Relaxed structures from a DFT study of interstitial H in amorphous In-Ga-Zn oxide (In:Ga:Zn = 2:1:2)

They can include metastable forms and reference structures, such as a clean host or a free molecule. Learned potentials proposed many of the starting structures, and made any amorphous part.

A periodic cell (Ga14HIn28O91Zn28, charge +1), relaxed in HSE06:
162
Lattice="12.7584 0 0 0 12.7584 0 0 0 12.7584" pbc="T T T"
O 3.165 8.316 0.1
Zn 4.591 6.866 0.199
Zn 4.449 9.994 0.172
Zn 11.224 2.977 0.25
In 0.581 5.677 0.311
In 8.426 5.412 0.396
Ga 0.585 11.856 0.446
O 9.008 0.484 0.51
Zn 10.22 10.574 0.586
In 5.924 2.692 0.704
O 10.85 8.577 0.703
O 9.57 3.819 1.072
O 6.109 10.937 1.094
In 7.354 9.134 1.173
O 11.697 11.74 1.312
Zn 12.646 8.942 1.429
O 1.601 2.729 1.475
O 8.246 7.138 1.528
O 1.913 12.546 1.547
O 0.933 7.221 1.702
O 4.406 3.392 1.889
O 11.349 1.953 1.988
O 4.141 6.459 1.952
In 9.054 1.879 2.124
O 12.357 4.838 2.072
O 3.669 10.084 2.077
In 3.208 1.581 2.22
O 9.047 9.964 2.231
O 7.032 2.008 2.295
In 2.793 8.083 2.253
Ga 11.37 0.216 2.597
In 9.903 8.03 2.642
Zn 0.157 3.059 2.657
Zn 10.455 4.469 2.7
O 0.996 9.95 2.727
Ga 2.31 11.193 2.675
Ga 4.701 4.969 2.832
O 4.456 0.117 3.139
O 6.295 8.743 3.089
In 5.375 10.824 3.071
O 6.517 5.16 3.175
Zn 7.145 6.945 3.249
Zn 12.542 6.561 3.263
O 9.718 0.265 3.479
O 11.738 8.484 3.45
Zn 8.718 11.303 3.494
O 10.522 6.1 3.629
Zn 6.132 1.046 3.692
O 9.319 3.226 3.858
O 12.539 12.469 3.941
O 6.945 11.953 3.983
O 3.031 8.051 4.305
In 12.306 10.308 4.263
O 3.125 2.021 4.361
Zn 7.487 3.967 4.363
O 3.825 4.932 4.442
O 8.625 7.702 4.388
O 2.501 11.503 4.467
O 12.476 2.698 4.596
O 0.682 6.233 4.973
O 10.289 10.701 4.959
Ga 3.214 0.325 5.069
O 6.243 2.496 5.102
Zn 2.697 6.34 5.094
Zn 6.125 8.594 5.119
O 4.925 10.178 5.081
Ga 0.122 0.971 5.225
Ga 9.704 6.34 5.315
Zn 0.294 4.409 5.511
In 2.912 9.721 5.461
Zn 9.827 12.494 5.545
In 10.363 2.927 5.623
In 4.263 3.32 5.613
Zn 9.313 9.137 5.639
O 8.225 5.274 5.717
O 0.74 9.574 5.853
In 6.353 11.476 6.003
O 11.156 4.772 6.149
Zn 12.636 7.645 6.067
O 7.5 9.693 6.068
O 4.655 0.05 6.225
O 1.619 0.613 6.176
O 11.292 0.875 6.294
O 10.624 7.719 6.281
O 8.103 12.716 6.452
Zn 7.32 1.867 6.594
O 1.807 3.801 6.591
O 5.664 7.627 6.918
O 8.943 2.723 7.063
O 2.693 6.525 7.053
O 5.397 4.445 7.171
In 6.967 5.87 7.259
Zn 1.765 2.034 7.485
O 3.814 2.3 7.592
O 3.084 9.73 7.629
Ga 4.71 0.696 7.938
Ga 1.981 5.072 7.899
O 8.334 7.416 7.891
In 0.887 9.929 7.933
Zn 11.369 4.982 8.029
O 12.744 8.051 8.034
Ga 11.687 0.405 8.121
In 7.074 9.08 8.065
O 6.036 11.102 8.137
In 3.851 7.768 8.151
O 6.47 1.175 8.331
Zn 10.745 8.068 8.308
O 12.311 11.472 8.466
In 8.12 12.256 8.501
O 0.223 1.636 8.579
Ga 4.635 3.661 8.623
O 8.74 10.303 8.605
O 0.42 5.166 8.814
Zn 9.418 2.589 8.891
O 10.044 0.557 8.955
O 10.47 6.302 9.173
O 3.73 0.006 9.315
O 3.135 4.519 9.252
O 7.398 5.373 9.326
In 4.254 10.724 9.309
O 10.954 3.63 9.378
O 5.208 8.799 9.46
Ga 8.681 6.665 9.649
Zn 0.519 6.947 9.551
O 2.536 7.373 9.869
O 1.424 10.054 9.925
O 10.877 8.923 10.148
O 5.391 3.188 10.187
In 12.603 2.743 10.306
H 2.378 3.278 10.259
In 6.763 1.638 10.402
O 7.78 8.18 10.388
O 8.623 2.412 10.624
In 9.162 10.008 10.571
In 12.462 11.038 10.581
O 7.835 12.428 10.581
Zn 10.769 5.019 10.746
O 1.899 2.648 10.847
Zn 6.35 4.776 10.796
Zn 3.195 5.778 10.76
Ga 6.041 7.949 10.888
O 5.107 6.335 11.12
In 9.782 0.669 11.247
In 3.041 0.188 11.362
O 3.957 11.046 11.381
O 10.613 11.436 11.377
O 0.193 7.174 11.515
In 1.757 8.719 11.465
O 0.994 12.556 11.544
O 9.476 6.218 11.554
O 11.516 1.657 11.66
Zn 11.017 7.772 11.714
O 12.194 4.324 11.905
O 6.112 1.051 12.254
O 2.467 4.964 12.38
O 8.374 10.291 12.44
Ga 2.441 3.144 12.647
O 6.722 4.426 12.647
O 5.844 8.466 12.623
O 0.508 10.071 12.575
O 3.578 1.68 12.734
In 7.31 12.168 12.712

A periodic cell (Ga14HIn28O91Zn28, charge +1), relaxed in r2SCAN:
162
Lattice="12.7584 0 0 0 12.7584 0 0 0 12.7584" pbc="T T T"
O 3.68 1.744 0.085
O 3.153 8.365 0.135
Zn 4.537 6.915 0.22
Zn 4.405 10.104 0.167
Zn 11.272 2.971 0.265
In 0.642 5.65 0.346
In 8.387 5.419 0.446
O 9.049 0.485 0.483
Ga 0.559 11.833 0.458
Zn 10.192 10.567 0.607
In 5.798 2.647 0.673
O 10.809 8.569 0.696
O 9.582 3.807 1.043
O 6.09 10.988 1.135
In 7.308 9.167 1.194
O 11.673 11.704 1.345
O 1.595 2.812 1.45
Zn 12.615 8.934 1.445
O 8.199 7.164 1.533
O 1.851 12.589 1.572
O 0.928 7.222 1.712
O 11.361 1.946 1.989
O 4.471 3.415 2.04
O 4.132 6.499 1.977
In 9.04 1.884 2.104
O 12.345 4.835 2.084
O 3.659 10.152 2.073
In 3.176 1.652 2.244
O 7.002 1.852 2.171
O 9.028 9.984 2.236
In 2.763 8.153 2.269
Ga 11.368 0.21 2.611
In 9.882 8.034 2.637
Zn 0.162 3.055 2.66
Zn 10.453 4.471 2.678
O 1.022 9.925 2.733
Ga 2.285 11.236 2.694
Ga 4.741 5.034 2.866
O 6.584 5.189 3.135
O 6.277 8.763 3.128
In 5.351 10.84 3.112
O 4.401 0.14 3.225
Zn 12.524 6.567 3.25
Zn 7.141 6.987 3.301
O 11.732 8.495 3.414
O 9.709 0.275 3.488
Zn 8.709 11.309 3.516
O 10.519 6.097 3.621
Zn 6.138 1.04 3.668
O 9.307 3.236 3.829
O 6.943 11.959 4.006
O 12.545 12.462 3.952
O 3.088 8.083 4.303
In 12.309 10.299 4.276
O 3.052 2.071 4.374
Zn 7.502 3.998 4.371
O 8.638 7.717 4.405
O 3.911 5.021 4.507
O 2.462 11.501 4.499
O 12.48 2.693 4.597
O 0.678 6.232 4.934
Ga 3.226 0.338 5.028
O 6.28 2.493 5.029
O 10.28 10.704 4.968
Zn 2.687 6.377 5.055
O 4.921 10.189 5.131
Ga 0.144 0.963 5.241
Zn 6.084 8.58 5.157
Ga 9.74 6.349 5.32
Zn 0.315 4.409 5.483
In 2.906 9.72 5.508
Zn 9.826 12.504 5.545
In 10.383 2.929 5.59
In 4.292 3.317 5.576
O 8.278 5.269 5.711
Zn 9.312 9.146 5.659
O 0.731 9.537 5.868
In 6.355 11.49 6.032
Zn 12.693 7.602 6.114
O 7.493 9.675 6.091
O 4.67 0.107 6.197
O 1.644 0.632 6.196
O 11.197 4.767 6.177
O 11.296 0.866 6.299
O 10.651 7.727 6.278
O 8.116 12.738 6.462
Zn 7.304 1.913 6.577
O 1.846 3.864 6.567
O 5.672 7.582 6.949
O 8.951 2.733 7.043
O 2.494 6.75 6.973
O 5.608 4.294 7.09
In 7.027 5.844 7.273
Zn 1.768 2.095 7.477
O 3.789 2.374 7.594
O 3.098 9.723 7.669
Ga 2.018 5.184 7.827
Ga 4.661 0.746 7.907
O 8.377 7.403 7.948
In 0.895 9.894 7.951
Ga 11.716 0.385 8.118
Zn 11.456 4.932 8.058
O 12.726 8.013 8.073
In 7.059 9.059 8.089
In 3.845 7.696 8.202
O 6.051 11.112 8.173
O 6.445 1.204 8.287
Zn 10.722 8.029 8.303
O 0.233 1.637 8.542
O 12.272 11.433 8.463
In 8.12 12.231 8.496
Ga 4.688 3.725 8.565
O 8.748 10.275 8.633
Zn 9.582 2.569 8.802
O 0.52 5.114 8.864
O 3.503 5.06 8.948
O 10.062 0.587 8.978
O 10.516 6.253 9.191
O 3.713 0.039 9.279
In 4.208 10.743 9.346
O 11.029 3.605 9.443
O 7.431 5.309 9.355
O 5.215 8.802 9.486
Zn 0.523 6.922 9.584
Ga 8.714 6.604 9.704
O 2.517 7.398 9.927
O 1.451 10.067 9.934
O 5.322 3.211 10.177
O 10.903 8.88 10.156
In 6.617 1.586 10.344
In 12.753 2.694 10.34
O 8.548 2.468 10.53
O 7.8 8.12 10.458
In 9.155 9.915 10.601
In 12.439 10.969 10.583
O 7.878 12.538 10.562
Zn 3.187 5.746 10.741
Zn 6.274 4.807 10.792
Zn 10.914 5.05 10.783
O 1.959 2.368 10.921
Ga 6.039 7.971 10.93
H 8.527 3.273 11.064
In 9.837 0.571 11.249
O 5.118 6.351 11.194
In 2.905 0.369 11.289
O 3.888 11.167 11.402
O 10.595 11.356 11.408
O 0.181 7.137 11.538
In 1.745 8.716 11.486
O 0.888 12.515 11.546
O 11.466 1.69 11.633
O 9.499 6.149 11.57
Zn 11.033 7.74 11.737
O 12.286 4.284 11.929
O 6.091 1.017 12.204
O 2.513 4.948 12.341
O 8.324 10.316 12.438
O 6.861 4.23 12.528
Ga 2.412 3.108 12.551
O 5.79 8.544 12.639
O 0.471 10.034 12.601
In 7.308 12.201 12.748

A periodic cell (Ga14HIn28O91Zn28, charge +1), relaxed in HSE06:
162
Lattice="12.7584 0 0 0 12.7584 0 0 0 12.7584" pbc="T T T"
O 3.687 1.733 0.082
O 3.14 8.384 0.141
Zn 4.539 6.952 0.233
Zn 4.398 10.118 0.165
Zn 11.257 2.961 0.258
In 0.635 5.641 0.344
In 8.409 5.421 0.429
O 9.037 0.496 0.475
Ga 0.573 11.823 0.478
Zn 10.2 10.555 0.597
In 5.829 2.664 0.684
O 10.812 8.565 0.7
O 9.577 3.811 1.049
O 6.097 11.002 1.132
In 7.307 9.182 1.18
O 11.67 11.717 1.331
Zn 12.62 8.927 1.45
O 1.619 2.787 1.468
O 8.204 7.166 1.504
O 1.855 12.579 1.587
O 0.933 7.216 1.708
O 11.355 1.942 1.988
O 4.479 3.422 2.016
O 4.124 6.506 1.983
In 9.046 1.887 2.105
O 12.357 4.829 2.086
O 3.66 10.151 2.082
In 3.207 1.649 2.242
O 7.017 1.873 2.184
O 9.019 9.977 2.222
In 2.76 8.153 2.273
Ga 11.362 0.207 2.607
In 9.878 8.04 2.625
Zn 0.169 3.044 2.651
Zn 10.465 4.466 2.678
O 1.014 9.939 2.741
Ga 2.29 11.232 2.708
Ga 4.728 5.035 2.865
O 6.279 8.773 3.114
In 5.353 10.843 3.105
O 4.413 0.139 3.211
O 6.562 5.197 3.16
Zn 12.526 6.566 3.252
Zn 7.139 6.993 3.256
O 11.722 8.501 3.41
O 9.705 0.275 3.479
Zn 8.709 11.309 3.502
O 10.508 6.106 3.604
Zn 6.147 1.041 3.671
O 9.315 3.237 3.832
O 6.94 11.95 4.008
O 12.526 12.452 3.954
O 3.055 8.102 4.307
In 12.305 10.295 4.275
O 3.112 2.073 4.373
Zn 7.508 4.01 4.38
O 8.63 7.722 4.379
O 3.893 5.007 4.5
O 2.48 11.51 4.505
O 12.48 2.681 4.593
O 0.678 6.238 4.94
Ga 3.24 0.347 5.032
O 6.296 2.494 5.046
O 10.276 10.701 4.955
Zn 2.692 6.387 5.066
O 4.916 10.194 5.123
Ga 0.137 0.954 5.232
Zn 6.087 8.6 5.151
Ga 9.72 6.36 5.294
Zn 0.318 4.408 5.486
In 2.902 9.734 5.512
Zn 9.83 12.498 5.549
In 10.395 2.93 5.578
In 4.325 3.326 5.573
Zn 9.305 9.144 5.643
O 8.27 5.29 5.728
O 0.726 9.561 5.872
In 6.351 11.486 6.027
Zn 12.674 7.615 6.104
O 7.488 9.68 6.094
O 4.677 0.1 6.202
O 1.647 0.651 6.17
O 11.206 4.745 6.168
O 11.304 0.854 6.301
O 10.63 7.717 6.265
O 8.114 12.714 6.475
Zn 7.327 1.891 6.583
O 1.828 3.867 6.588
O 8.982 2.706 7.028
O 2.534 6.739 6.992
O 5.668 7.597 6.964
O 5.589 4.333 7.093
In 7.021 5.864 7.286
Zn 1.769 2.094 7.468
O 3.81 2.374 7.575
O 3.082 9.74 7.676
Ga 2.022 5.185 7.838
Ga 4.672 0.749 7.905
O 8.357 7.423 7.972
In 0.878 9.894 7.955
Ga 11.72 0.382 8.119
Zn 11.468 4.914 8.05
O 12.706 8.029 8.059
In 7.045 9.066 8.08
In 3.837 7.733 8.208
O 6.038 11.114 8.16
O 6.452 1.196 8.299
Zn 10.701 7.987 8.298
O 12.289 11.441 8.48
In 8.106 12.229 8.507
O 0.249 1.611 8.559
Ga 4.685 3.726 8.558
O 8.697 10.282 8.668
Zn 9.606 2.549 8.796
O 0.513 5.158 8.847
O 10.065 0.567 8.977
O 3.468 5.005 8.983
O 10.482 6.209 9.168
O 3.724 0.047 9.278
In 4.23 10.762 9.343
O 11.066 3.573 9.431
O 7.41 5.331 9.357
O 5.219 8.816 9.487
Zn 0.53 6.949 9.572
Ga 8.707 6.604 9.715
O 2.524 7.404 9.931
O 1.398 10.021 9.944
O 5.345 3.213 10.157
O 10.832 8.812 10.151
In 6.634 1.607 10.347
In 12.75 2.65 10.359
O 8.557 2.476 10.516
O 7.798 8.094 10.505
In 9.145 9.889 10.607
In 12.467 11.014 10.596
O 7.873 12.559 10.562
Zn 6.259 4.817 10.798
Zn 10.932 5.028 10.754
Zn 3.181 5.744 10.75
O 1.945 2.351 10.947
Ga 6.032 7.973 10.931
H 8.543 3.277 11.047
In 9.832 0.542 11.247
O 5.108 6.362 11.207
In 2.917 0.375 11.289
O 3.894 11.182 11.386
O 10.604 11.335 11.381
O 0.181 7.128 11.542
In 1.726 8.703 11.5
O 11.442 1.673 11.628
O 9.52 6.121 11.567
O 0.912 12.509 11.568
Zn 11.024 7.72 11.743
O 12.284 4.269 11.935
O 6.123 1.053 12.209
O 2.489 4.934 12.347
O 8.323 10.335 12.429
O 6.864 4.254 12.537
Ga 2.415 3.096 12.566
O 5.787 8.565 12.634
O 0.476 10.037 12.608
In 7.305 12.214 12.743

A periodic cell (Ga14HIn28O91Zn28, charge -1), relaxed in r2SCAN:
162
Lattice="12.7584 0 0 0 12.7584 0 0 0 12.7584" pbc="T T T"
O 3.624 1.719 0.101
O 3.14 8.339 0.106
Zn 4.507 6.843 0.17
Zn 4.389 10.07 0.151
Zn 11.251 2.936 0.259
In 8.369 5.349 0.441
In 0.756 5.401 0.45
Ga 0.51 11.79 0.394
O 9.014 0.445 0.508
Zn 10.164 10.546 0.599
In 5.725 2.607 0.68
O 10.79 8.542 0.688
O 1.538 3.23 1.124
O 9.577 3.78 1.082
O 6.074 10.971 1.122
In 7.286 9.138 1.193
O 11.65 11.666 1.332
Zn 12.608 8.867 1.43
O 1.847 12.532 1.431
O 8.18 7.127 1.522
O 0.923 7.125 1.693
O 4.11 6.478 1.948
O 11.343 1.911 1.986
O 4.401 3.413 2.048
O 3.637 10.138 2.05
In 8.997 1.86 2.107
O 6.958 1.883 2.187
O 12.363 4.719 2.234
In 2.74 8.136 2.234
O 9.005 9.948 2.245
In 2.964 1.8 2.258
Ga 11.329 0.175 2.591
Zn 0.239 2.903 2.623
In 9.863 7.993 2.622
Ga 2.262 11.253 2.643
Zn 10.484 4.38 2.742
O 1.016 9.907 2.705
Ga 4.728 5.03 2.862
O 6.255 8.748 3.118
In 5.309 10.869 3.088
O 4.327 0.16 3.17
H 1.239 1.649 3.164
O 6.565 5.172 3.153
Zn 12.501 6.518 3.243
Zn 7.136 6.967 3.296
O 11.729 8.459 3.385
O 9.669 0.243 3.467
Zn 8.656 11.295 3.496
O 10.487 6.075 3.603
Zn 6.036 1.075 3.657
O 9.291 3.192 3.861
O 6.897 11.975 3.99
O 12.47 12.411 3.956
In 12.286 10.27 4.25
O 3.054 8.09 4.27
O 3.276 2.142 4.445
Zn 7.515 3.984 4.364
O 8.626 7.69 4.405
O 3.957 5.072 4.535
O 2.447 11.526 4.453
O 12.313 2.721 4.728
O 0.656 6.232 4.938
O 10.251 10.67 4.937
Ga 3.238 0.376 4.986
O 6.338 2.481 5.049
Zn 2.663 6.38 5.024
Zn 6.078 8.585 5.13
O 4.903 10.188 5.107
Ga 0.1 0.972 5.187
Ga 9.764 6.315 5.333
Zn 0.25 4.417 5.473
In 2.88 9.741 5.462
Zn 9.815 12.47 5.526
In 4.403 3.374 5.622
Zn 9.293 9.125 5.636
In 10.351 2.933 5.661
O 8.267 5.264 5.713
O 0.72 9.532 5.851
In 6.334 11.498 6.022
O 1.633 0.686 6.107
Zn 12.679 7.601 6.118
O 7.477 9.679 6.068
O 4.644 0.088 6.215
O 11.113 4.852 6.187
O 11.274 0.791 6.294
O 10.642 7.741 6.271
O 1.798 3.88 6.548
O 8.105 12.726 6.455
Zn 7.322 1.902 6.614
O 2.473 6.785 6.934
O 5.686 7.576 6.926
O 8.95 2.741 7.124
O 5.668 4.266 7.143
In 7.05 5.85 7.287
Zn 1.749 2.106 7.435
O 3.781 2.391 7.628
O 3.099 9.732 7.633
Ga 2.011 5.209 7.78
Ga 4.648 0.757 7.922
In 0.907 9.872 7.945
O 8.394 7.411 7.956
Ga 11.698 0.352 8.099
Zn 11.452 4.944 8.07
In 3.856 7.708 8.147
O 12.704 8.008 8.074
In 7.073 9.067 8.075
O 6.06 11.094 8.155
O 6.432 1.199 8.311
Zn 10.701 8.039 8.307
O 12.26 11.391 8.427
O 0.232 1.593 8.519
In 8.128 12.237 8.499
Ga 4.695 3.718 8.603
O 8.768 10.268 8.606
O 0.528 5.133 8.829
Zn 9.503 2.582 8.927
O 3.538 5.108 8.853
O 10.06 0.536 8.964
O 3.663 0.001 9.244
O 10.519 6.263 9.221
In 4.224 10.735 9.323
O 11.069 3.583 9.416
O 7.419 5.342 9.369
O 5.228 8.799 9.459
Zn 0.49 6.905 9.596
Ga 8.72 6.611 9.733
O 2.513 7.449 9.849
O 1.416 10.043 9.936
O 5.326 3.22 10.216
O 10.905 8.905 10.178
In 12.75 2.628 10.338
In 6.763 1.676 10.366
O 7.812 8.146 10.453
In 12.369 10.915 10.542
O 8.638 2.432 10.627
Zn 3.24 5.834 10.625
In 9.141 9.961 10.596
O 7.842 12.43 10.566
O 2.016 2.337 10.778
Zn 6.341 4.78 10.84
Zn 10.842 4.964 10.801
Ga 6.051 7.978 10.916
O 5.151 6.361 11.138
In 9.779 0.649 11.244
In 2.884 0.317 11.277
O 3.902 11.145 11.383
O 10.562 11.396 11.407
O 0.201 7.075 11.544
In 1.703 8.669 11.474
O 0.861 12.469 11.481
O 9.477 6.13 11.582
O 11.516 1.622 11.667
Zn 11.073 7.7 11.735
O 12.257 4.262 11.934
O 6.074 1.021 12.17
O 2.643 5.004 12.192
Ga 2.532 3.155 12.34
O 8.313 10.282 12.452
O 5.772 8.525 12.629
O 0.423 9.983 12.579
O 6.66 4.347 12.678
In 7.276 12.18 12.708

A periodic cell (Ga14HIn28O91Zn28, charge -1), relaxed in HSE06:
162
Lattice="12.7584 0 0 0 12.7584 0 0 0 12.7584" pbc="T T T"
O 3.626 1.707 0.093
O 3.127 8.361 0.116
Zn 4.518 6.894 0.189
Zn 4.381 10.091 0.151
Zn 11.249 2.924 0.259
In 8.392 5.35 0.426
Ga 0.508 11.771 0.394
O 9.001 0.464 0.501
In 0.75 5.396 0.453
Zn 10.165 10.534 0.593
In 5.753 2.622 0.688
O 10.788 8.538 0.694
O 9.577 3.781 1.086
O 6.079 10.986 1.121
O 1.557 3.199 1.157
In 7.283 9.151 1.189
O 11.641 11.672 1.319
Zn 12.608 8.859 1.438
O 1.84 12.509 1.425
O 8.185 7.125 1.5
O 0.931 7.121 1.691
O 11.343 1.907 1.989
O 4.409 3.42 2.023
O 4.103 6.486 1.955
In 9.001 1.866 2.109
O 3.637 10.141 2.059
O 6.97 1.903 2.199
O 12.376 4.721 2.228
In 2.737 8.139 2.241
O 8.993 9.94 2.238
In 2.986 1.801 2.258
Ga 11.325 0.17 2.584
Zn 0.244 2.89 2.626
In 9.86 7.996 2.615
Ga 2.258 11.252 2.647
Zn 10.496 4.382 2.735
O 1.011 9.911 2.716
Ga 4.714 5.03 2.862
O 6.256 8.753 3.107
In 5.305 10.881 3.082
O 4.334 0.165 3.159
H 1.276 1.61 3.19
O 6.541 5.18 3.18
Zn 12.506 6.516 3.246
Zn 7.138 6.97 3.26
O 11.718 8.465 3.384
O 9.667 0.244 3.456
Zn 8.655 11.297 3.484
O 10.484 6.08 3.593
Zn 6.042 1.085 3.662
O 9.298 3.2 3.861
O 6.891 11.97 3.991
O 12.454 12.4 3.952
In 12.282 10.266 4.248
O 3.031 8.109 4.275
O 3.331 2.145 4.442
Zn 7.52 3.999 4.376
O 8.626 7.688 4.385
O 3.932 5.057 4.526
O 2.463 11.536 4.45
O 12.316 2.715 4.723
O 0.656 6.241 4.947
O 10.248 10.667 4.925
Ga 3.251 0.385 4.982
Zn 2.669 6.393 5.039
O 6.353 2.488 5.069
Zn 6.074 8.606 5.123
O 4.897 10.199 5.098
Ga 0.106 0.967 5.166
Ga 9.755 6.317 5.318
Zn 0.252 4.421 5.484
In 2.876 9.759 5.46
Zn 9.828 12.465 5.529
In 10.364 2.939 5.642
In 4.428 3.386 5.619
Zn 9.286 9.12 5.619
O 8.26 5.284 5.733
O 0.718 9.557 5.851
In 6.333 11.496 6.016
O 1.641 0.701 6.082
Zn 12.659 7.617 6.107
O 7.473 9.683 6.067
O 4.652 0.081 6.214
O 11.114 4.841 6.178
O 11.293 0.778 6.288
O 10.622 7.732 6.267
O 8.109 12.7 6.465
Zn 7.35 1.876 6.616
O 1.78 3.88 6.568
O 5.679 7.592 6.942
O 2.522 6.765 6.956
O 8.985 2.713 7.102
O 5.637 4.315 7.144
In 7.042 5.87 7.3
Zn 1.752 2.101 7.426
O 3.802 2.387 7.61
O 3.086 9.75 7.637
Ga 2.017 5.204 7.795
Ga 4.661 0.758 7.916
In 0.897 9.879 7.943
O 8.37 7.428 7.981
Ga 11.705 0.345 8.091
Zn 11.452 4.945 8.065
O 12.694 8.029 8.057
In 7.06 9.075 8.061
O 6.049 11.093 8.141
In 3.849 7.747 8.157
O 6.441 1.191 8.316
Zn 10.694 8.02 8.311
O 12.271 11.392 8.433
O 0.241 1.574 8.526
In 8.127 12.234 8.507
Ga 4.691 3.714 8.598
O 8.724 10.271 8.638
O 0.516 5.178 8.805
Zn 9.536 2.561 8.912
O 3.495 5.042 8.903
O 10.065 0.515 8.954
O 3.68 0.007 9.244
O 10.494 6.247 9.21
In 4.251 10.756 9.321
O 11.097 3.57 9.408
O 7.405 5.36 9.371
O 5.237 8.815 9.464
Zn 0.506 6.936 9.58
Ga 8.712 6.609 9.745
O 2.531 7.452 9.858
O 1.357 9.991 9.941
O 5.354 3.217 10.195
O 10.871 8.887 10.18
In 12.74 2.59 10.345
In 6.774 1.681 10.366
O 7.817 8.123 10.501
In 12.359 10.913 10.542
O 8.649 2.41 10.6
Zn 3.238 5.83 10.645
In 9.128 9.941 10.606
O 7.829 12.441 10.565
O 1.987 2.312 10.809
Zn 6.323 4.789 10.842
Zn 10.866 4.955 10.785
Ga 6.049 7.982 10.918
In 9.768 0.636 11.24
O 5.144 6.374 11.159
In 2.872 0.314 11.276
O 3.895 11.155 11.367
O 10.552 11.386 11.387
O 0.2 7.074 11.537
In 1.69 8.658 11.488
O 0.863 12.44 11.479
O 9.499 6.111 11.583
O 11.496 1.612 11.66
Zn 11.071 7.695 11.738
O 12.264 4.247 11.945
O 6.105 1.053 12.18
O 2.605 4.982 12.197
Ga 2.519 3.137 12.359
O 8.306 10.297 12.45
O 5.77 8.549 12.625
O 0.416 9.972 12.585
O 6.691 4.348 12.673
In 7.275 12.192 12.706

A periodic cell (Ga14HIn28O91Zn28, charge -1), relaxed in r2SCAN:
162
Lattice="12.7584 0 0 0 12.7584 0 0 0 12.7584" pbc="T T T"
Zn 11.96 2.286 0.04
In 7.271 12.345 0.018
H 0.83 2.031 0.122
O 3.096 8.365 0.115
O 0.631 10.032 0.095
O 3.63 1.844 0.24
Zn 4.471 6.903 0.23
Zn 4.351 10.106 0.159
In 0.457 5.594 0.299
O 9.141 0.507 0.363
In 8.177 5.394 0.519
Zn 10.242 10.623 0.513
In 5.707 2.598 0.63
Ga 0.736 11.802 0.605
O 10.797 8.604 0.683
O 9.327 3.818 1.1
In 7.304 9.25 1.14
O 6.075 11.045 1.132
O 11.722 11.769 1.27
O 8.148 7.241 1.488
Zn 12.603 8.932 1.515
O 0.885 7.192 1.697
O 1.824 12.676 1.846
O 6.993 1.444 1.881
O 11.412 1.923 1.883
O 1.884 3.22 1.856
In 9.033 1.902 1.98
O 12.265 4.845 2.049
O 4.088 6.452 1.983
O 3.623 10.167 2.08
O 9.037 10.029 2.199
O 4.763 3.27 2.346
In 2.708 8.147 2.261
In 3.208 1.737 2.418
Zn 10.397 4.467 2.538
Ga 11.372 0.201 2.59
Zn 0.177 3.098 2.63
In 9.851 8.066 2.583
Ga 2.293 11.232 2.838
Ga 4.788 5.03 2.878
O 1.037 9.912 2.887
O 6.644 5.255 3.105
O 6.256 8.818 3.141
In 5.334 10.829 3.122
Zn 12.486 6.55 3.233
O 4.391 0.132 3.319
Zn 7.115 7.074 3.272
O 9.697 0.292 3.416
O 11.697 8.502 3.39
O 10.47 6.084 3.546
Zn 8.681 11.336 3.475
Zn 6.17 1.05 3.589
O 9.294 3.2 3.791
O 6.927 11.944 4.012
O 12.49 12.428 3.973
O 3.063 8.086 4.311
In 12.271 10.265 4.349
Zn 7.559 4.063 4.355
O 8.633 7.761 4.363
O 3.138 2.089 4.537
O 12.491 2.691 4.549
O 4.014 5.092 4.556
O 2.481 11.481 4.632
O 6.369 2.503 4.948
O 0.669 6.237 4.909
O 10.248 10.709 4.984
Ga 3.276 0.324 5.101
Zn 2.678 6.363 5.051
Ga 0.144 0.967 5.203
Ga 9.723 6.377 5.233
Zn 6.03 8.576 5.211
O 4.876 10.177 5.171
Zn 0.327 4.399 5.448
In 10.384 2.939 5.542
Zn 9.801 12.519 5.511
In 4.434 3.357 5.566
In 2.852 9.674 5.597
O 8.284 5.32 5.71
Zn 9.274 9.152 5.665
O 0.661 9.513 5.971
In 6.341 11.471 6.037
O 7.459 9.652 6.114
O 1.631 0.639 6.167
O 11.261 0.92 6.215
O 11.242 4.738 6.156
Zn 12.712 7.569 6.169
O 10.669 7.705 6.179
O 4.717 0.128 6.267
O 8.091 12.748 6.413
Zn 7.336 1.906 6.529
O 1.872 3.937 6.538
O 8.943 2.796 7
O 2.38 6.813 6.976
O 5.658 7.595 7.037
O 5.698 4.317 7.097
In 7.094 5.897 7.338
Zn 1.849 2.138 7.366
O 3.845 2.444 7.592
O 2.972 9.732 7.749
Ga 1.991 5.216 7.832
O 8.468 7.461 7.925
Ga 11.684 0.548 8.043
Ga 4.726 0.828 7.954
Zn 11.407 4.803 8.055
In 0.755 9.88 8.079
Zn 10.559 7.79 8.197
O 12.565 7.983 8.158
In 7.064 9.066 8.156
O 6.05 11.087 8.186
O 6.513 1.246 8.292
In 3.741 7.68 8.277
O 0.277 1.744 8.382
O 12.356 11.645 8.45
In 8.085 12.268 8.47
Ga 4.712 3.819 8.561
O 8.77 10.338 8.573
O 10.005 0.579 8.829
Zn 9.456 2.583 8.795
O 0.537 5 8.924
O 3.532 5.188 8.904
O 3.713 0.081 9.247
O 10.444 6.008 9.187
In 4.2 10.793 9.335
O 11.062 3.432 9.375
O 7.387 5.537 9.431
O 4.99 8.831 9.528
Zn 0.308 6.818 9.648
Ga 8.768 6.802 9.825
O 2.314 7.379 9.96
O 5.39 3.281 10.136
O 1.188 10.151 10.064
In 0.194 2.86 10.157
O 10.19 8.324 10.165
In 6.847 1.786 10.339
O 7.539 8.29 10.313
O 7.881 12.538 10.549
O 8.735 2.534 10.595
In 9.112 10.025 10.563
In 12.603 11.731 10.573
O 2.165 2.446 10.796
Zn 10.501 4.653 10.823
Zn 6.268 4.896 10.82
Zn 3.053 5.725 10.763
Ga 5.862 8.014 10.933
In 9.815 0.65 11.105
O 11.811 1.2 11.145
O 4.969 6.382 11.179
In 3.24 0.519 11.321
O 10.679 11.318 11.28
O 4.043 11.243 11.396
In 1.575 8.724 11.521
O 9.354 6.052 11.636
O 0.006 7.118 11.575
Zn 10.834 7.585 11.823
O 1.314 12.533 11.788
O 12.11 4.09 11.879
O 5.925 1.027 12.008
O 2.295 4.887 12.299
O 8.337 10.422 12.428
Ga 2.17 3.032 12.65
O 6.496 4.392 12.661
O 5.739 8.545 12.677
